Relaxed point defects in CdHgAs4 (F222)

Each is one defect in a periodic cell, named by the atoms that it adds and removes. Nearby atoms may have rearranged, and its site needn't be the most stable one. Unless it was free, the lattice is the bulk crystal's, which may come from another functional.

Cd in place of one As atom (As31Cd9Hg8, charge -1), relaxed in r2SCAN+rVV10:
48
Lattice="-11.2616 0 0 0 11.302 0 -5.6308 5.651 -9.4611" pbc="T T T"
Cd -16.806 5.825 -9.347
As -9.445 6.634 -8.932
As -7.256 10.235 -8.895
As -12.93 15.827 -8.897
As -15.065 12.385 -8.825
Hg -8.691 14.153 -8.26
Hg -14.565 8.311 -8.246
As -9.414 10.296 -7.765
As -7.373 6.677 -7.625
As -12.91 12.462 -7.646
As -14.768 5.043 -7.31
Cd -11.199 5.639 -7.128
Cd -5.604 11.329 -7.064
As -12.84 10.232 -6.626
As -7.326 4.521 -6.508
As -9.424 12.369 -6.463
Cd -5.083 7.846 -6.195
Hg -8.894 8.487 -5.955
Hg -14.598 14.13 -5.916
As -13.321 6.374 -5.689
As -3.645 10.333 -5.363
As -9.459 4.596 -5.331
As -7.278 12.393 -5.268
Cd -5.634 5.633 -4.693
Cd -11.282 11.281 -4.748
As -12.862 4.505 -4.175
As -7.294 10.178 -4.225
As -9.488 6.716 -4.124
As -3.734 12.358 -4.013
Hg -3.208 8.359 -3.688
Hg -8.673 2.844 -3.51
As -3.741 4.579 -2.997
As -9.419 10.235 -3.008
As -7.349 6.797 -2.913
As -12.826 12.407 -2.862
Cd -11.287 5.66 -2.377
Cd -5.654 11.187 -2.367
As -7.347 4.634 -1.824
As -1.518 10.181 -1.8
As -9.372 12.323 -1.751
As -3.76 6.675 -1.75
Hg -3.032 2.847 -1.159
Hg -8.741 8.533 -1.129
As -9.46 4.653 -0.66
As -3.711 10.185 -0.718
As -7.236 1.062 -0.541
As -1.629 6.774 -0.543
Cd -5.679 5.746 -0.03

Cd in place of one As atom (As31Cd9Hg8, charge -3), relaxed in r2SCAN+rVV10:
48
Lattice="-11.2616 0 0 0 11.302 0 -5.6308 5.651 -9.4611" pbc="T T T"
Cd -5.669 16.867 -9.455
Cd -11.318 11.287 -9.416
As -9.458 6.678 -8.913
As -7.268 10.259 -8.889
As -14.999 12.553 -8.884
As -12.975 15.885 -8.88
Hg -15.331 8.535 -8.251
Hg -8.705 14.172 -8.211
As -15.145 15.637 -7.837
As -7.343 6.679 -7.678
As -9.406 10.233 -7.72
As -12.902 12.406 -7.573
Cd -5.566 11.533 -7.172
Cd -11.295 5.856 -7.137
As -12.921 10.163 -6.566
As -7.356 4.562 -6.476
Cd -14.858 6.628 -6.495
As -9.47 12.327 -6.454
Hg -8.622 8.45 -5.906
Hg -14.386 14.152 -5.813
As -9.539 4.602 -5.365
As -3.782 10.312 -5.402
As -7.306 12.395 -5.309
As -12.602 6.876 -5.12
Cd -5.587 5.97 -4.843
Cd -11.27 11.072 -4.696
As -12.875 4.631 -4.16
As -7.304 10.22 -4.209
As -9.577 6.713 -4.103
As -3.808 12.338 -4.042
Hg -3.477 8.3 -3.76
Hg -8.831 2.819 -3.55
As -3.811 4.624 -3.037
As -7.37 6.566 -3.003
As -9.42 10.161 -2.954
As -12.91 12.325 -2.894
Cd -11.274 5.556 -2.257
Cd -5.725 11.341 -2.314
As -7.305 4.474 -1.781
As -1.668 10.109 -1.847
As -9.471 12.295 -1.754
As -3.848 6.664 -1.708
Hg -7.671 8.461 -1.276
Hg -2.986 2.878 -1.231
As -3.812 10.212 -0.674
As -9.401 4.753 -0.618
As -1.693 6.783 -0.562
As -7.365 1.13 -0.514

Cd in place of one As atom (As31Cd9Hg8, charge +2, atomic moments summing to 0.6 μB), relaxed in r2SCAN+rVV10:
48
Lattice="-11.2616 0 0 0 11.302 0 -5.6308 5.651 -9.4611" pbc="T T T"
As -7.339 10.217 -8.925
As -15.105 12.315 -8.905
As -9.441 6.727 -8.799
As -13.022 15.835 -8.822
Hg -13.312 8.574 -8.351
Hg -8.835 14.089 -8.316
As -15.267 15.787 -7.86
As -9.461 10.269 -7.739
As -12.978 12.442 -7.678
As -7.279 6.801 -7.6
Cd -5.718 11.425 -7.16
Cd -11.326 5.705 -7.065
As -7.308 4.569 -6.63
As -12.986 10.324 -6.483
As -9.474 12.366 -6.47
Cd -14.753 6.578 -6.408
Hg -14.528 14.13 -5.951
Hg -8.932 8.525 -5.874
As -9.41 4.657 -5.402
As -3.903 10.212 -5.433
As -7.319 12.435 -5.285
As -12.59 6.922 -4.992
Cd -11.233 11.298 -4.687
Cd -5.812 5.032 -4.554
As -12.875 4.598 -4.255
As -7.324 10.258 -4.201
As -3.872 12.314 -4.157
As -9.417 6.721 -4.07
Hg -8.827 2.876 -3.578
Hg -3.25 8.482 -3.579
As -3.715 4.592 -3.006
As -9.426 10.306 -2.955
As -12.988 12.358 -2.974
As -7.237 6.786 -2.948
Cd -5.628 11.162 -2.38
Cd -11.251 5.575 -2.303
As -1.714 10.191 -1.852
As -7.354 4.617 -1.825
As -3.838 6.686 -1.778
As -9.492 1.119 -1.734
Hg -3.069 2.803 -1.187
Hg -8.701 8.457 -1.218
As -7.335 0.997 -0.592
As -9.455 4.51 -0.572
As -1.707 6.749 -0.564
As -3.807 10.285 -0.6
Cd -0.125 0.146 -0.058
Cd -5.678 5.716 -0.008

As in place of one Hg atom (As33Cd8Hg7, charge +1), relaxed in r2SCAN+rVV10:
48
Lattice="-11.2616 0 0 0 11.302 0 -5.6308 5.651 -9.4611" pbc="T T T"
As -7.298 10.156 -8.946
As -12.86 15.834 -8.907
As -9.432 6.713 -8.844
As -15.063 12.276 -8.773
As -13.916 8.535 -8.293
Hg -8.781 14.098 -8.289
As -15.009 4.709 -7.805
As -9.421 10.233 -7.74
As -12.908 12.386 -7.656
As -7.298 6.778 -7.63
Cd -11.273 5.68 -7.076
Cd -5.726 11.283 -7.099
As -7.254 4.558 -6.587
As -15.032 6.82 -6.55
As -12.915 10.233 -6.495
As -9.442 12.316 -6.478
Hg -14.556 14.205 -5.953
Hg -8.879 8.481 -5.866
As -9.381 4.613 -5.396
As -3.825 10.233 -5.397
As -12.911 6.808 -5.285
As -7.312 12.36 -5.253
Cd -5.678 5.66 -4.723
Cd -11.218 11.325 -4.668
As -12.914 4.571 -4.272
As -7.291 10.168 -4.181
As -3.826 12.351 -4.16
As -9.408 6.66 -4.065
Hg -8.851 2.816 -3.583
Hg -3.239 8.5 -3.508
As -3.765 4.616 -3.055
As -12.951 12.394 -2.961
As -9.398 10.278 -2.942
As -7.291 6.738 -2.844
Cd -11.315 5.638 -2.404
Cd -5.597 11.202 -2.405
As -1.664 10.207 -1.856
As -7.312 4.508 -1.814
As -9.445 1.081 -1.704
As -3.804 6.672 -1.743
Hg -3.153 2.819 -1.236
Hg -8.892 8.442 -1.131
As -7.274 1.058 -0.573
As -9.467 4.531 -0.584
As -3.773 10.263 -0.622
As -1.66 6.711 -0.546
Cd -0.081 0.058 -0.017
Cd -5.664 5.614 -0.013

As in place of one Hg atom (As33Cd8Hg7, charge +3), relaxed in r2SCAN+rVV10:
48
Lattice="-11.2616 0 0 0 11.302 0 -5.6308 5.651 -9.4611" pbc="T T T"
As -7.237 10.113 -8.956
As -9.401 6.73 -8.85
As -12.88 15.965 -8.909
As -15.075 12.239 -8.768
As -13.94 8.51 -8.276
Hg -8.849 14.118 -8.272
As -15.048 4.713 -7.813
As -9.352 10.217 -7.741
As -12.894 12.332 -7.682
As -7.272 6.818 -7.617
Cd -11.234 5.709 -7.084
Cd -5.746 11.244 -7.067
As -7.254 4.575 -6.614
As -15.08 6.861 -6.594
As -12.924 10.191 -6.545
As -9.371 12.309 -6.489
Hg -14.55 14.169 -5.98
Hg -8.899 8.501 -5.844
As -9.365 4.676 -5.39
As -3.851 10.156 -5.419
As -12.93 6.807 -5.343
As -7.279 12.417 -5.217
Cd -11.18 11.516 -4.717
Cd -5.769 5.412 -4.594
As -12.871 4.552 -4.343
As -3.842 12.286 -4.21
As -7.319 10.232 -4.127
As -9.347 6.704 -4.033
Hg -8.917 2.86 -3.594
Hg -3.194 8.449 -3.516
As -3.696 4.595 -3.081
As -12.962 12.341 -2.994
As -9.431 10.326 -2.896
As -7.251 6.73 -2.763
Cd -11.436 5.96 -2.533
Cd -5.541 10.992 -2.378
As -1.638 10.17 -1.882
As -7.277 4.465 -1.792
As -9.504 1.15 -1.689
As -3.777 6.636 -1.735
Hg -3.233 2.805 -1.263
Hg -8.989 8.449 -1.109
As -7.303 1.165 -0.558
As -3.723 10.267 -0.612
As -9.408 4.421 -0.513
As -1.653 6.694 -0.496
Cd -0.116 0.087 -0.025
Cd -5.611 5.556 -0.005

As in place of one Hg atom (As33Cd8Hg7, charge -1), relaxed in r2SCAN+rVV10:
48
Lattice="-11.2616 0 0 0 11.302 0 -5.6308 5.651 -9.4611" pbc="T T T"
Cd -5.659 5.663 -9.449
As -12.861 15.86 -8.965
As -9.366 6.742 -8.883
As -7.369 10.269 -8.892
As -15.103 12.276 -8.861
As -13.293 8.238 -8.265
Hg -8.696 14.06 -8.334
As -14.972 4.75 -7.752
As -9.499 10.237 -7.705
As -7.26 6.77 -7.632
As -12.966 12.328 -7.645
Cd -11.382 6.326 -7.232
Cd -5.678 11.43 -7.098
As -14.86 6.949 -6.694
As -7.335 4.564 -6.57
As -9.508 12.347 -6.489
As -12.986 10.235 -6.377
Hg -14.091 14.203 -5.974
Hg -8.83 8.446 -5.864
As -9.531 4.665 -5.507
As -3.892 10.296 -5.312
As -7.359 12.401 -5.291
As -12.931 6.809 -5.12
Cd -11.273 11.297 -4.682
Cd -5.735 5.373 -4.641
As -12.987 4.606 -4.159
As -7.364 10.207 -4.233
As -9.528 6.656 -4.071
As -3.872 12.443 -4.136
Hg -9.067 2.898 -3.64
Hg -3.212 8.501 -3.504
As -3.844 4.561 -2.951
As -9.495 10.199 -3.002
As -7.386 6.67 -2.902
As -12.995 12.383 -2.935
Cd -5.613 11.219 -2.454
Cd -11.203 5.382 -2.252
As -7.431 4.485 -1.806
As -1.704 10.215 -1.805
As -9.553 12.329 -1.843
As -3.928 6.674 -1.734
Hg -2.72 2.835 -1.168
Hg -8.553 8.454 -1.127
As -7.394 1.004 -0.762
As -1.736 6.744 -0.626
As -3.82 10.268 -0.598
As -9.481 4.411 -0.438
Cd -5.728 5.466 -0.008

As in place of one Hg atom (As33Cd8Hg7, charge -3), relaxed in r2SCAN+rVV10:
48
Lattice="-11.2616 0 0 0 11.302 0 -5.6308 5.651 -9.4611" pbc="T T T"
Cd -11.392 10.468 -9.379
As -9.396 6.643 -8.875
As -7.245 10.168 -8.907
As -12.915 15.985 -8.911
As -15.006 12.231 -8.842
As -12.978 8.514 -8.316
Hg -8.293 14.108 -8.313
As -15.055 4.681 -7.704
As -7.287 6.766 -7.67
As -9.33 10.319 -7.664
As -12.854 12.282 -7.65
Cd -11.48 6.522 -7.212
Cd -5.64 11.369 -7.093
As -7.412 4.608 -6.512
As -15.099 6.809 -6.507
As -9.433 12.409 -6.467
As -12.86 10.221 -6.318
Hg -14.02 14.125 -6.036
Hg -8.971 8.482 -5.883
As -9.663 4.66 -5.577
As -3.817 10.221 -5.332
As -7.308 12.396 -5.246
As -13.082 6.738 -5.082
Cd -5.659 5.905 -4.821
Cd -11.214 11.46 -4.625
As -9.641 6.668 -4.154
As -7.34 10.181 -4.212
As -3.835 12.378 -4.173
As -13.058 4.536 -4.117
Hg -8.896 2.944 -3.698
Hg -3.315 8.422 -3.412
As -3.962 4.58 -3.006
As -7.48 6.734 -3.013
As -9.459 10.213 -2.967
As -1.744 12.414 -2.878
Cd -5.603 11.255 -2.445
Cd -11.225 5.306 -2.269
As -7.453 4.54 -2.029
As -1.714 10.209 -1.82
As -9.514 12.38 -1.844
As -4.013 6.594 -1.599
Hg -3.307 2.833 -1.181
Hg -8.477 8.481 -1.074
As -7.338 1.098 -0.786
As -1.744 6.663 -0.633
As -3.841 10.188 -0.61
As -9.41 4.42 -0.513
Cd -0.011 0.017 -0.014

As in place of one Hg atom (As33Cd8Hg7, charge -2, atomic moments summing to 0.6 μB), relaxed in r2SCAN+rVV10:
48
Lattice="-11.2616 0 0 0 11.302 0 -5.6308 5.651 -9.4611" pbc="T T T"
Cd -11.382 10.694 -9.434
As -9.401 6.65 -8.882
As -7.285 10.163 -8.908
As -12.923 15.961 -8.924
As -15.039 12.221 -8.845
As -12.869 8.534 -8.309
Hg -8.358 14.105 -8.313
As -15.053 4.701 -7.708
As -7.295 6.762 -7.668
As -9.381 10.276 -7.666
As -12.891 12.285 -7.646
Cd -11.458 6.408 -7.205
Cd -5.671 11.364 -7.095
As -7.384 4.596 -6.519
As -15.039 6.849 -6.549
As -9.457 12.394 -6.487
As -12.89 10.228 -6.306
Hg -14.027 14.142 -6.02
Hg -8.955 8.46 -5.865
As -9.622 4.672 -5.562
As -3.844 10.23 -5.328
As -7.329 12.391 -5.257
As -13.041 6.755 -5.09
Cd -5.634 5.915 -4.84
Cd -11.219 11.472 -4.626
As -7.353 10.181 -4.216
As -3.85 12.385 -4.169
As -13.026 4.556 -4.122
As -9.606 6.661 -4.114
Hg -9.004 2.926 -3.681
Hg -3.272 8.439 -3.438
As -3.932 4.581 -3.012
As -7.443 6.693 -2.98
As -9.469 10.208 -2.968
As -1.75 12.411 -2.887
Cd -5.623 11.259 -2.445
Cd -11.205 5.286 -2.238
As -7.433 4.49 -2.015
As -1.719 10.212 -1.827
As -9.538 12.371 -1.839
As -3.972 6.61 -1.63
Hg -3.283 2.835 -1.188
Hg -8.512 8.466 -1.081
As -7.37 1.093 -0.766
As -1.733 6.666 -0.613
As -3.848 10.189 -0.623
As -9.369 4.386 -0.478
Cd -0.03 0.012 -0.008
